Relaxed crystal structures

AgBiF7 (Imma), relaxed in r2SCAN+rVV10:
{"group": "Imma", "cell": {"a": 7.744, "b": 12.001, "c": 6.594}, "sites": [["Ag", "4c", 0.25, 0.25, 0.25], ["Bi", "4a", 0, 0, 0], ["F", "4e", 0, 0.25, 0.3319], ["F", "8h", 0, 0.0009, 0.7013], ["F", "16j", 0.1838, 0.1209, 0.0055]]}

Li3MnAgBi2 (I212121), relaxed in r2SCAN+rVV10:
{"group": "I2_12_12_1", "cell": {"a": 6.65, "b": 6.646, "c": 13.374}, "sites": [["Mn", "4c", 0, 0.25, 0.1181], ["Ag", "4c", 0, 0.25, 0.6236], ["Li", "4c", 0, 0.25, 0.3951], ["Li", "4c", 0, 0.25, 0.8801], ["Li", "4a", 0.7425, 0, 0.25], ["Bi", "4a", 0.2312, 0, 0.25], ["Bi", "4b", 0.25, 0.4881, 0]]}

Li3Mn4AgBi4 (P-4m2), relaxed in r2SCAN+rVV10:
{"group": "P-4m2", "cell": {"a": 4.449, "c": 14.007}, "sites": [["Ag", "1a", 0, 0, 0], ["Li", "1b", 0.5, 0.5, 0], ["Bi", "2g", 0, 0.5, 0.1311], ["Mn", "2e", 0, 0, 0.2535], ["Mn", "2f", 0.5, 0.5, 0.2527], ["Bi", "2g", 0, 0.5, 0.6209], ["Li", "2g", 0, 0.5, 0.414]]}

Li7Mn2AgBi4 (Cm), relaxed in r2SCAN+rVV10:
{"group": "Cm", "cell": {"a": 9.394, "b": 9.289, "c": 6.591, "beta": 89.29}, "sites": [["Mn", "4b", 0.25, 0.2555, 0], ["Ag", "2a", 0.508, 0, 0.5149], ["Li", "2a", 0.5152, 0, -0.016], ["Li", "2a", -0.0118, 0, 0.5177], ["Li", "4b", 0.2467, 0.2743, 0.5261], ["Li", "2a", 0.2478, 0, 0.7482], ["Li", "4b", -0.0012, 0.2492, 0.2564], ["Bi", "2a", 0.2452, 0, 0.2495], ["Bi", "2a", 0.7615, 0, 0.2416], ["Bi", "4b", 0.0002, 0.2372, 0.7691]]}

Ca3MnAgBi3 (Cc), relaxed in r2SCAN+rVV10:
{"group": "Cc", "cell": {"a": 14.255, "b": 8.248, "c": 9.037, "beta": 121.25}, "sites": [["Mn", "4a", 0.037, 0.0831, 0.11], ["Ag", "4a", 0.3742, 0.0818, 0.1189], ["Bi", "4a", 0.1671, 0.9155, 0.0065], ["Bi", "4a", 0.5121, 0.9133, 0.0232], ["Bi", "4a", 0.8487, 0.9254, 0.0497], ["Ca", "4a", 0.1129, 0.729, 0.2936], ["Ca", "4a", 0.4136, 0.7484, 0.2973], ["Ca", "4a", 0.7696, 0.7696, 0.2981]]}

Ca5Mn2AgBi5 (C2), relaxed in r2SCAN+rVV10:
{"group": "I2", "cell": {"a": 10.719, "b": 6.731, "c": 10.658, "beta": 90.15}, "sites": [["Ag", "2a", 0, 0, 0], ["Mn", "4c", 0.103, 0.494, 0.2994], ["Bi", "4c", 0.2005, 0.234, 0.1128], ["Bi", "4c", 0.0849, 0.7383, 0.7926], ["Bi", "2b", 0, 0.2851, 0.5], ["Ca", "4c", 0.2054, 0.7122, 0.0652], ["Ca", "4c", 0.1291, 0.238, 0.7969], ["Ca", "2b", 0, 0.8085, 0.5]]}

Ca3Mn2Ag2Bi4 (C2), relaxed in r2SCAN+rVV10:
{"group": "I2", "cell": {"a": 6.729, "b": 6.586, "c": 13.574, "beta": 93.03}, "sites": [["Mn", "4c", 0.7042, 0.265, 0.1102], ["Ag", "4c", 0.8695, 0.0875, 0.5806], ["Bi", "4c", 0.955, -0.0255, 0.2331], ["Bi", "2a", 0, 0.4281, 0], ["Bi", "2b", 0.5, -0.0288, 0], ["Ca", "4c", 0.4454, -0.0287, 0.248], ["Ca", "2a", 0, 0.9176, 0]]}

Ag2BiF7 (C2/c), relaxed in r2SCAN+rVV10:
{"group": "I2/a", "cell": {"a": 11.096, "b": 7.531, "c": 7.728, "beta": 90.14}, "sites": [["Ag", "4d", 0.25, 0.25, 0.25], ["Ag", "4b", 0.5, 0.5, 0], ["Bi", "4c", 0.25, 0.75, 0.25], ["F", "4e", 0.25, 0.1718, 0], ["F", "8f", 0.3635, 0.4825, 0.1911], ["F", "8f", 0.3755, 0.4953, 0.7986], ["F", "8f", 0.3686, 0.7816, 1.0003]]}

Na3MnAgBi2 (C2), relaxed in r2SCAN+rVV10:
{"group": "I2", "cell": {"a": 7.028, "b": 7.201, "c": 14.457, "beta": 88.97}, "sites": [["Mn", "4c", 0.761, 0.25, 0.1313], ["Ag", "4c", 0.8511, 0.3578, 0.3372], ["Bi", "4c", 0.9619, 0.0078, 0.2607], ["Bi", "2a", 0, 0.4547, 0], ["Bi", "2b", 0.5, 0.0232, 0], ["Na", "4c", 0.6981, 0.2217, 0.6428], ["Na", "4c", 0.7502, 0.2402, 0.861], ["Na", "2a", 0, 0.9682, 0], ["Na", "2b", 0.5, 0.5443, 0]]}

AgBiF5 (C2/c), relaxed in r2SCAN+D4:
{"group": "C2/c", "cell": {"a": 9.254, "b": 7.604, "c": 7.551, "beta": 112.81}, "sites": [["Ag", "4a", 0, 0, 0], ["Bi", "4e", 0, 0.45, 0.25], ["F", "4e", 0, 0.1247, 0.25], ["F", "8f", 0.0065, 0.3342, -0.0505], ["F", "8f", 0.2412, 0.9681, 0.1307]]}

NaMn2AgBi2 (P4mm), relaxed in r2SCAN+rVV10:
{"group": "P4mm", "cell": {"a": 4.413, "c": 7.25}, "sites": [["Mn", "2c", 0.5, 0, 0], ["Bi", "1a", 0, 0, 0.2503], ["Bi", "1b", 0.5, 0.5, 0.7487], ["Ag", "1b", 0.5, 0.5, 0.2832], ["Na", "1a", 0, 0, 0.6617]]}

Na3Mn4AgBi4 (I4mm), relaxed in r2SCAN+rVV10:
{"group": "I4mm", "cell": {"a": 6.285, "c": 15.239}, "sites": [["Mn", "8c", 0.2518, 0.2518, 0], ["Bi", "4b", 0, 0.5, 0.1188], ["Bi", "2a", 0, 0, 0.8839], ["Bi", "2a", 0, 0, 0.383], ["Ag", "2a", 0, 0, 0.122], ["Na", "2a", 0, 0, 0.6729], ["Na", "4b", 0, 0.5, 0.8262]]}
